Relaxed structures from a DFT study of SiCl3N(C(CH3)(NCH3))(CH3) adsorbed on Ru/Si-terminated CsCl-type RuSi(110)

They can include metastable forms and reference structures, such as a clean host or a free molecule. Learned potentials proposed many of the starting structures, and made any amorphous part.

A slab (C4Cl3H9N2Ru56Si57), relaxed in rev-vdW-DF2 with the first 56 atoms held:
131
Lattice="14.3579 0 0 -4.786 11.8446 0 0 0 25" pbc="T T F"
Si 3.59 0 6
Si 10.768 0 6
Ru 1.196 0.846 6
Ru 8.375 0.846 6
Si 5.982 1.692 6
Si 13.161 1.692 6
Ru 3.59 2.538 6
Ru 10.768 2.538 6
Si 1.196 3.384 6
Si 8.375 3.384 6
Ru -1.196 4.23 6
Ru 5.982 4.23 6
Si 3.59 5.076 6
Si 10.768 5.076 6
Ru 1.196 5.922 6
Ru 8.375 5.922 6
Si -1.196 6.768 6
Si 5.982 6.768 6
Ru 3.59 7.614 6
Ru 10.768 7.614 6
Si 1.197 8.46 6
Si 8.375 8.46 6
Ru -1.196 9.306 6
Ru 5.982 9.306 6
Si -3.59 10.152 6
Si 3.59 10.152 6
Ru 1.197 10.999 6
Ru 8.375 10.999 6
Si 0 0 8.072
Si 7.179 0 8.072
Ru 4.786 0.846 8.072
Ru 11.965 0.846 8.072
Si 2.393 1.692 8.072
Si 9.572 1.692 8.072
Ru 0 2.538 8.072
Ru 7.179 2.538 8.072
Si 4.786 3.384 8.072
Si 11.965 3.384 8.072
Ru 2.393 4.23 8.072
Ru 9.572 4.23 8.072
Si 0 5.076 8.072
Si 7.179 5.076 8.072
Ru -2.393 5.922 8.072
Ru 4.786 5.922 8.072
Si 2.393 6.768 8.072
Si 9.572 6.768 8.072
Ru 0 7.614 8.072
Ru 7.179 7.614 8.072
Si -2.393 8.46 8.072
Si 4.786 8.46 8.072
Ru 2.393 9.306 8.072
Ru 9.572 9.306 8.072
Si 0 10.152 8.072
Si 7.179 10.152 8.072
Ru -2.393 10.999 8.072
Ru 4.786 10.999 8.072
Ru 1.184 0.841 10.089
Ru 8.373 0.838 10.086
Ru 3.581 2.538 10.081
Ru 10.762 2.539 10.083
Ru -1.195 4.229 10.079
Ru 5.988 4.225 10.083
Ru 1.199 5.928 10.086
Ru 8.378 5.928 10.093
Ru 3.595 7.62 10.083
Ru 10.731 7.654 10.129
Ru -1.21 9.301 10.087
Ru 5.992 9.309 10.091
Ru 8.407 10.948 10.134
Ru 1.188 10.991 10.085
Si 3.595 0.007 10.172
Si 10.762 0.002 10.182
Si 5.984 1.693 10.181
Si 13.161 1.705 10.181
Si 1.197 3.389 10.186
Si 8.375 3.381 10.186
Si 3.588 5.074 10.18
Si 10.769 5.067 10.184
Si -1.186 6.764 10.183
Si 5.978 6.761 10.173
Si 1.197 8.461 10.182
Si 8.375 8.459 10.216
Si -3.592 10.152 10.225
Si 3.588 10.153 10.183
Ru 4.794 0.859 12.117
Ru 11.968 0.856 12.108
Ru 7.183 2.528 12.123
Ru 0.002 2.554 12.126
Ru 2.395 4.238 12.123
Ru 9.57 4.228 12.126
Ru -2.385 5.911 12.111
Ru 4.78 5.909 12.114
Ru 0.01 7.622 12.125
Ru 7.157 7.6 12.126
Ru 2.392 9.303 12.12
Ru -2.362 11.031 12.12
Ru 4.779 10.996 12.125
Si 0.006 0.044 12.227
Si 9.579 6.743 12.248
Si -2.362 8.439 12.196
Si 7.158 10.162 12.23
Si 2.411 1.72 12.293
Si 9.573 1.693 12.272
Si 4.786 3.383 12.304
Si 11.965 3.382 12.302
Si 7.162 5.047 12.279
Si 0.01 5.091 12.295
Si 2.399 6.767 12.303
Si 4.758 8.445 12.258
Ru 9.584 9.303 12.312
Si 0.029 10.172 12.291
Si 2.381 11.839 12.297
H 7.111 7.7 14.281
H -2.849 10.847 14.417
N 9.772 9.587 14.616
H -2.553 9.126 14.784
C -3.224 9.969 14.998
H 8.671 7.591 15.167
C 7.634 7.934 15.242
C 8.827 10.053 15.399
N 7.624 9.375 15.53
Cl 5.619 11.842 15.717
H 0.161 0.125 15.777
Cl 4.65 8.697 15.949
H 7.101 7.38 16.027
H -3.135 10.209 16.068
Si 6.182 9.982 16.329
C 9.026 11.277 16.251
H 8.084 11.819 16.401
H 9.405 11.004 17.249
Cl 6.499 10.018 18.355

A slab (C4Cl3H9N2Ru56Si57), relaxed in rev-vdW-DF2 with the first 56 atoms held:
131
Lattice="14.3579 0 0 -4.786 11.8446 0 0 0 25" pbc="T T F"
Si 3.59 0 6
Si 10.768 0 6
Ru 1.196 0.846 6
Ru 8.375 0.846 6
Si 5.982 1.692 6
Si 13.161 1.692 6
Ru 3.59 2.538 6
Ru 10.768 2.538 6
Si 1.196 3.384 6
Si 8.375 3.384 6
Ru -1.196 4.23 6
Ru 5.982 4.23 6
Si 3.59 5.076 6
Si 10.768 5.076 6
Ru 1.196 5.922 6
Ru 8.375 5.922 6
Si -1.196 6.768 6
Si 5.982 6.768 6
Ru 3.59 7.614 6
Ru 10.768 7.614 6
Si 1.197 8.46 6
Si 8.375 8.46 6
Ru -1.196 9.306 6
Ru 5.982 9.306 6
Si -3.59 10.152 6
Si 3.59 10.152 6
Ru 1.197 10.999 6
Ru 8.375 10.999 6
Si 0 0 8.072
Si 7.179 0 8.072
Ru 4.786 0.846 8.072
Ru 11.965 0.846 8.072
Si 2.393 1.692 8.072
Si 9.572 1.692 8.072
Ru 0 2.538 8.072
Ru 7.179 2.538 8.072
Si 4.786 3.384 8.072
Si 11.965 3.384 8.072
Ru 2.393 4.23 8.072
Ru 9.572 4.23 8.072
Si 0 5.076 8.072
Si 7.179 5.076 8.072
Ru -2.393 5.922 8.072
Ru 4.786 5.922 8.072
Si 2.393 6.768 8.072
Si 9.572 6.768 8.072
Ru 0 7.614 8.072
Ru 7.179 7.614 8.072
Si -2.393 8.46 8.072
Si 4.786 8.46 8.072
Ru 2.393 9.306 8.072
Ru 9.572 9.306 8.072
Si 0 10.152 8.072
Si 7.179 10.152 8.072
Ru -2.393 10.999 8.072
Ru 4.786 10.999 8.072
Ru 1.204 0.854 10.085
Ru 8.336 0.896 10.136
Ru 3.602 2.542 10.092
Ru 10.757 2.526 10.086
Ru -1.205 4.223 10.084
Ru 6.013 4.186 10.129
Ru 1.193 5.915 10.086
Ru 8.366 5.917 10.088
Ru 3.583 7.618 10.079
Ru 10.761 7.615 10.081
Ru -1.189 9.304 10.083
Ru 5.987 9.305 10.08
Ru 1.204 11.004 10.09
Ru 8.379 11.005 10.084
Si 5.979 1.691 10.222
Si 13.161 1.693 10.185
Si 1.195 3.384 10.184
Si 8.375 3.386 10.227
Si 3.578 5.08 10.182
Si 10.775 5.082 10.17
Si -1.196 6.769 10.182
Si 5.981 6.782 10.18
Si 1.197 8.457 10.187
Si 8.377 8.464 10.185
Si 3.591 10.142 10.183
Si -3.59 10.151 10.181
Si -1.202 11.837 10.173
Si 5.993 11.842 10.183
Ru 4.761 0.815 12.123
Ru 11.975 0.846 12.127
Ru -0.002 2.541 12.122
Ru 2.387 4.224 12.127
Ru 9.616 4.25 12.116
Ru -2.389 5.935 12.117
Ru 4.777 5.94 12.106
Ru 0.003 7.604 12.123
Ru 7.185 7.623 12.124
Ru 2.391 9.302 12.127
Ru 9.571 9.313 12.122
Ru -2.401 10.986 12.117
Ru 4.794 10.988 12.109
Si 9.599 1.674 12.224
Si 4.758 3.404 12.219
Si 7.181 5.119 12.21
Si 2.411 11.821 12.228
Si 0.007 -0.001 12.296
Si 2.362 1.675 12.281
Ru 7.166 2.558 12.32
Si 11.994 3.402 12.295
Si -0.01 5.072 12.299
Si 2.387 6.761 12.292
Si 9.591 6.791 12.301
Si -2.395 8.459 12.303
Si 4.788 8.464 12.3
Si -0.021 10.118 12.281
Si 7.186 10.161 12.295
H 5.486 0.746 14.274
H 9.231 3.42 14.39
N 7.25 2.729 14.561
H 4.364 1.954 14.996
H 8.095 4.631 15.024
C 8.362 3.562 15.052
C 5.285 1.369 15.165
C 6.411 2.3 15.458
Cl 5.398 5.389 15.733
H 5.09 0.694 16.009
H 8.644 3.291 16.079
N 6.492 2.728 16.809
Si 6.05 4.311 17.33
H 7.217 0.859 17.48
C 6.572 1.67 17.841
H 5.587 1.264 18.117
Cl 7.619 5.259 18.243
H 7.037 2.089 18.744
Cl 4.559 4.152 18.728

A slab (C4Cl3H9N2Ru56Si57), relaxed in rev-vdW-DF2 with the first 56 atoms held:
131
Lattice="14.3579 0 0 -4.786 11.8446 0 0 0 25" pbc="T T F"
Si 3.59 0 6
Si 10.768 0 6
Ru 1.196 0.846 6
Ru 8.375 0.846 6
Si 5.982 1.692 6
Si 13.161 1.692 6
Ru 3.59 2.538 6
Ru 10.768 2.538 6
Si 1.196 3.384 6
Si 8.375 3.384 6
Ru -1.196 4.23 6
Ru 5.982 4.23 6
Si 3.59 5.076 6
Si 10.768 5.076 6
Ru 1.196 5.922 6
Ru 8.375 5.922 6
Si -1.196 6.768 6
Si 5.982 6.768 6
Ru 3.59 7.614 6
Ru 10.768 7.614 6
Si 1.197 8.46 6
Si 8.375 8.46 6
Ru -1.196 9.306 6
Ru 5.982 9.306 6
Si -3.59 10.152 6
Si 3.59 10.152 6
Ru 1.197 10.999 6
Ru 8.375 10.999 6
Si 0 0 8.072
Si 7.179 0 8.072
Ru 4.786 0.846 8.072
Ru 11.965 0.846 8.072
Si 2.393 1.692 8.072
Si 9.572 1.692 8.072
Ru 0 2.538 8.072
Ru 7.179 2.538 8.072
Si 4.786 3.384 8.072
Si 11.965 3.384 8.072
Ru 2.393 4.23 8.072
Ru 9.572 4.23 8.072
Si 0 5.076 8.072
Si 7.179 5.076 8.072
Ru -2.393 5.922 8.072
Ru 4.786 5.922 8.072
Si 2.393 6.768 8.072
Si 9.572 6.768 8.072
Ru 0 7.614 8.072
Ru 7.179 7.614 8.072
Si -2.393 8.46 8.072
Si 4.786 8.46 8.072
Ru 2.393 9.306 8.072
Ru 9.572 9.306 8.072
Si 0 10.152 8.072
Si 7.179 10.152 8.072
Ru -2.393 10.999 8.072
Ru 4.786 10.999 8.072
Ru 1.196 0.842 10.083
Ru 8.372 0.841 10.092
Ru 3.588 2.541 10.083
Ru 10.763 2.541 10.08
Ru -1.188 4.231 10.082
Ru 5.987 4.229 10.082
Ru 1.205 5.931 10.088
Ru 8.377 5.93 10.086
Ru 10.776 7.624 10.084
Ru 3.564 7.661 10.13
Ru -1.184 9.314 10.088
Ru 5.973 9.305 10.092
Ru 1.235 10.955 10.131
Ru 8.372 10.992 10.086
Si 3.578 0.002 10.182
Si 10.775 0.004 10.173
Si 5.981 1.7 10.181
Si 13.162 1.693 10.18
Si 1.195 3.379 10.185
Si 8.374 3.39 10.184
Si 3.591 5.065 10.182
Si 10.767 5.076 10.179
Si -1.204 6.762 10.174
Si 5.991 6.767 10.185
Si 1.198 8.461 10.224
Si 8.376 8.46 10.186
Si -3.591 10.151 10.184
Si 3.591 10.152 10.215
Ru 4.777 0.846 12.109
Ru 11.97 0.858 12.114
Ru -0.002 2.527 12.122
Ru 7.179 2.544 12.123
Ru 2.383 4.221 12.124
Ru 9.573 4.238 12.121
Ru 4.795 5.91 12.112
Ru 11.953 5.908 12.117
Ru -0.038 7.592 12.122
Ru 7.183 7.618 12.129
Ru 9.573 9.304 12.124
Ru -2.408 10.997 12.126
Ru 4.805 11.014 12.127
Si 7.177 0.026 12.232
Si 2.404 6.73 12.198
Si 4.808 8.446 12.249
Si -0.043 10.16 12.218
Si 2.386 1.681 12.297
Si 9.59 1.72 12.259
Si 4.775 3.381 12.278
Si 11.966 3.384 12.311
Si -0.028 5.046 12.289
Si 7.19 5.086 12.294
Si 9.576 6.769 12.3
Si -2.42 8.443 12.292
Ru 2.388 9.296 12.306
Si 7.207 10.167 12.28
Si 9.561 11.842 12.299
H 4.681 11.088 14.294
H 0.316 7.946 14.401
N 2.057 9.21 14.617
H 1.857 7.138 14.796
C 1.261 8.04 14.993
H 4.258 9.615 15.23
C 1.872 10.294 15.339
C 4.273 10.71 15.264
H 0.055 11.374 15.352
N 2.909 11.198 15.504
Cl 5.978 2.025 15.818
Cl 9.277 1.97 15.901
H -0.1 9.759 16.036
C 0.562 10.628 15.991
H 0.995 8.041 16.062
H 4.954 11.064 16.05
Si 7.596 0.904 16.327
H 0.668 11.049 17
Cl 7.56 0.564 18.351

A slab (C4Cl3H9N2Ru56Si57), relaxed in rev-vdW-DF2 with the first 56 atoms held:
131
Lattice="14.3579 0 0 -4.786 11.8446 0 0 0 25" pbc="T T F"
Si 3.59 0 6
Si 10.768 0 6
Ru 1.196 0.846 6
Ru 8.375 0.846 6
Si 5.982 1.692 6
Si 13.161 1.692 6
Ru 3.59 2.538 6
Ru 10.768 2.538 6
Si 1.196 3.384 6
Si 8.375 3.384 6
Ru -1.196 4.23 6
Ru 5.982 4.23 6
Si 3.59 5.076 6
Si 10.768 5.076 6
Ru 1.196 5.922 6
Ru 8.375 5.922 6
Si -1.196 6.768 6
Si 5.982 6.768 6
Ru 3.59 7.614 6
Ru 10.768 7.614 6
Si 1.197 8.46 6
Si 8.375 8.46 6
Ru -1.196 9.306 6
Ru 5.982 9.306 6
Si -3.59 10.152 6
Si 3.59 10.152 6
Ru 1.197 10.999 6
Ru 8.375 10.999 6
Si 0 0 8.072
Si 7.179 0 8.072
Ru 4.786 0.846 8.072
Ru 11.965 0.846 8.072
Si 2.393 1.692 8.072
Si 9.572 1.692 8.072
Ru 0 2.538 8.072
Ru 7.179 2.538 8.072
Si 4.786 3.384 8.072
Si 11.965 3.384 8.072
Ru 2.393 4.23 8.072
Ru 9.572 4.23 8.072
Si 0 5.076 8.072
Si 7.179 5.076 8.072
Ru -2.393 5.922 8.072
Ru 4.786 5.922 8.072
Si 2.393 6.768 8.072
Si 9.572 6.768 8.072
Ru 0 7.614 8.072
Ru 7.179 7.614 8.072
Si -2.393 8.46 8.072
Si 4.786 8.46 8.072
Ru 2.393 9.306 8.072
Ru 9.572 9.306 8.072
Si 0 10.152 8.072
Si 7.179 10.152 8.072
Ru -2.393 10.999 8.072
Ru 4.786 10.999 8.072
Ru 1.188 0.846 10.081
Ru 8.369 0.847 10.083
Ru 3.595 2.533 10.083
Ru 10.77 2.537 10.079
Ru -1.194 4.236 10.086
Ru 5.985 4.236 10.093
Ru 1.202 5.928 10.083
Ru 8.338 5.962 10.129
Ru 3.599 7.617 10.091
Ru 10.755 7.609 10.087
Ru -1.205 9.299 10.085
Ru 6.014 9.256 10.134
Ru 1.194 10.991 10.086
Ru 8.363 10.993 10.089
Si 3.59 0 10.182
Si 10.768 0.012 10.181
Si 5.982 1.689 10.186
Si 13.161 1.697 10.186
Si 1.195 3.382 10.179
Si 8.377 3.375 10.184
Si 3.585 5.068 10.173
Si 10.779 5.072 10.183
Si -1.196 6.769 10.182
Si 5.982 6.766 10.215
Si 1.195 8.461 10.183
Si 8.373 8.46 10.225
Si -3.584 10.16 10.172
Si 3.583 10.154 10.182
Ru 4.79 0.836 12.123
Ru 11.967 0.862 12.126
Ru 0.002 2.545 12.123
Ru 7.177 2.536 12.126
Ru 2.387 4.217 12.114
Ru 9.58 4.219 12.111
Ru -2.383 5.929 12.125
Ru 4.764 5.907 12.126
Ru -0.001 7.611 12.121
Ru 2.385 9.304 12.126
Ru 9.602 9.339 12.12
Ru -2.386 11.011 12.117
Ru 4.789 11.008 12.108
Si 7.187 5.051 12.247
Si 9.603 6.747 12.197
Si 4.765 8.47 12.23
Si 7.185 10.196 12.227
Si 0.017 0.028 12.293
Si 7.18 0.001 12.273
Si 2.393 1.69 12.304
Si 9.572 1.69 12.301
Si 4.769 3.354 12.277
Si 11.975 3.398 12.295
Si 0.006 5.075 12.303
Si 2.365 6.753 12.258
Ru 7.19 7.61 12.312
Si -2.365 8.48 12.292
Si -0.012 10.146 12.297
H 4.714 5.989 14.277
H 9.105 9.158 14.422
N 7.374 7.889 14.616
H 9.409 7.439 14.787
C 8.733 8.278 15.001
H 6.282 5.888 15.152
C 5.244 6.224 15.235
C 6.424 8.35 15.396
N 5.226 7.663 15.527
Cl 3.199 10.114 15.721
H 7.32 10.271 15.775
H 4.72 5.664 16.023
Cl 2.26 6.96 15.954
H 8.818 8.516 16.072
C 6.613 9.578 16.246
Si 3.781 8.259 16.33
H 5.668 10.116 16.387
H 6.987 9.309 17.247
Cl 4.104 8.294 18.355

A slab (C4Cl3H9N2Ru56Si57), relaxed in rev-vdW-DF2 with the first 56 atoms held:
131
Lattice="14.3579 0 0 -4.786 11.8446 0 0 0 25" pbc="T T F"
Si 3.59 0 6
Si 10.768 0 6
Ru 1.196 0.846 6
Ru 8.375 0.846 6
Si 5.982 1.692 6
Si 13.161 1.692 6
Ru 3.59 2.538 6
Ru 10.768 2.538 6
Si 1.196 3.384 6
Si 8.375 3.384 6
Ru -1.196 4.23 6
Ru 5.982 4.23 6
Si 3.59 5.076 6
Si 10.768 5.076 6
Ru 1.196 5.922 6
Ru 8.375 5.922 6
Si -1.196 6.768 6
Si 5.982 6.768 6
Ru 3.59 7.614 6
Ru 10.768 7.614 6
Si 1.197 8.46 6
Si 8.375 8.46 6
Ru -1.196 9.306 6
Ru 5.982 9.306 6
Si -3.59 10.152 6
Si 3.59 10.152 6
Ru 1.197 10.999 6
Ru 8.375 10.999 6
Si 0 0 8.072
Si 7.179 0 8.072
Ru 4.786 0.846 8.072
Ru 11.965 0.846 8.072
Si 2.393 1.692 8.072
Si 9.572 1.692 8.072
Ru 0 2.538 8.072
Ru 7.179 2.538 8.072
Si 4.786 3.384 8.072
Si 11.965 3.384 8.072
Ru 2.393 4.23 8.072
Ru 9.572 4.23 8.072
Si 0 5.076 8.072
Si 7.179 5.076 8.072
Ru -2.393 5.922 8.072
Ru 4.786 5.922 8.072
Si 2.393 6.768 8.072
Si 9.572 6.768 8.072
Ru 0 7.614 8.072
Ru 7.179 7.614 8.072
Si -2.393 8.46 8.072
Si 4.786 8.46 8.072
Ru 2.393 9.306 8.072
Ru 9.572 9.306 8.072
Si 0 10.152 8.072
Si 7.179 10.152 8.072
Ru -2.393 10.999 8.072
Ru 4.786 10.999 8.072
Ru 1.205 0.854 10.074
Ru 8.37 0.868 10.085
Ru 3.6 2.561 10.084
Ru 10.751 2.573 10.112
Ru 6.02 4.21 10.118
Ru -1.232 4.274 10.123
Ru 1.191 5.91 10.09
Ru 8.372 5.923 10.131
Ru 3.585 7.612 10.088
Ru 10.801 7.573 10.096
Ru -1.203 9.301 10.081
Ru 5.997 9.272 10.097
Ru 1.196 11 10.084
Ru 8.371 10.998 10.072
Si 3.584 0 10.173
Si 5.976 1.68 10.191
Si 13.165 1.686 10.176
Si 1.196 3.384 10.187
Si 8.378 3.388 10.24
Si 3.582 5.077 10.182
Si 10.763 5.07 10.225
Si -1.19 6.766 10.218
Si 5.974 6.768 10.213
Si 1.198 8.456 10.168
Si 8.365 8.473 10.192
Si -3.585 10.171 10.161
Si 3.588 10.152 10.177
Si 5.982 11.833 10.175
Ru 4.739 0.839 12.11
Ru 11.977 0.835 12.113
Ru -0.005 2.525 12.11
Ru 2.375 4.228 12.138
Ru 4.761 5.902 12.122
Si 9.58 6.825 12.106
Ru 0.024 7.638 12.117
Ru 2.379 9.3 12.12
Ru 9.622 9.327 12.087
Ru -2.4 11.008 12.118
Ru 4.783 10.986 12.107
Si 9.612 1.654 12.212
Ru 7.205 2.443 12.185
Si 4.744 3.364 12.224
Si 11.98 3.353 12.243
Ru 9.58 4.238 12.239
Ru 7.167 7.68 12.202
Si -2.365 8.508 12.23
Si 0.014 0.009 12.339
Si 2.363 1.683 12.311
Si 0 5.068 12.251
Ru 11.927 5.907 12.272
Si 2.394 6.765 12.324
Si 4.743 8.457 12.261
Si -0.013 10.161 12.326
Si 7.192 10.191 12.254
Si 2.377 11.78 12.252
Si 7.095 5.055 12.363
N 11.521 6.015 14.425
Cl 7.08 2.659 14.618
N 9.621 4.55 14.602
H -0.973 6.983 14.552
Cl 7.845 7.312 14.61
Si 7.757 4.889 14.657
H 9.539 2.43 14.906
C 10.529 5.56 15.125
H 11.143 3.161 15.156
C -1.884 6.877 15.151
C 10.063 3.295 15.32
H -2.315 7.882 15.301
H -1.618 6.452 16.129
H 9.852 3.358 16.399
C 10.353 5.944 16.569
Cl 7.055 4.998 16.665
H 10.324 7.04 16.664
H 9.43 5.537 16.986
H 11.198 5.586 17.178
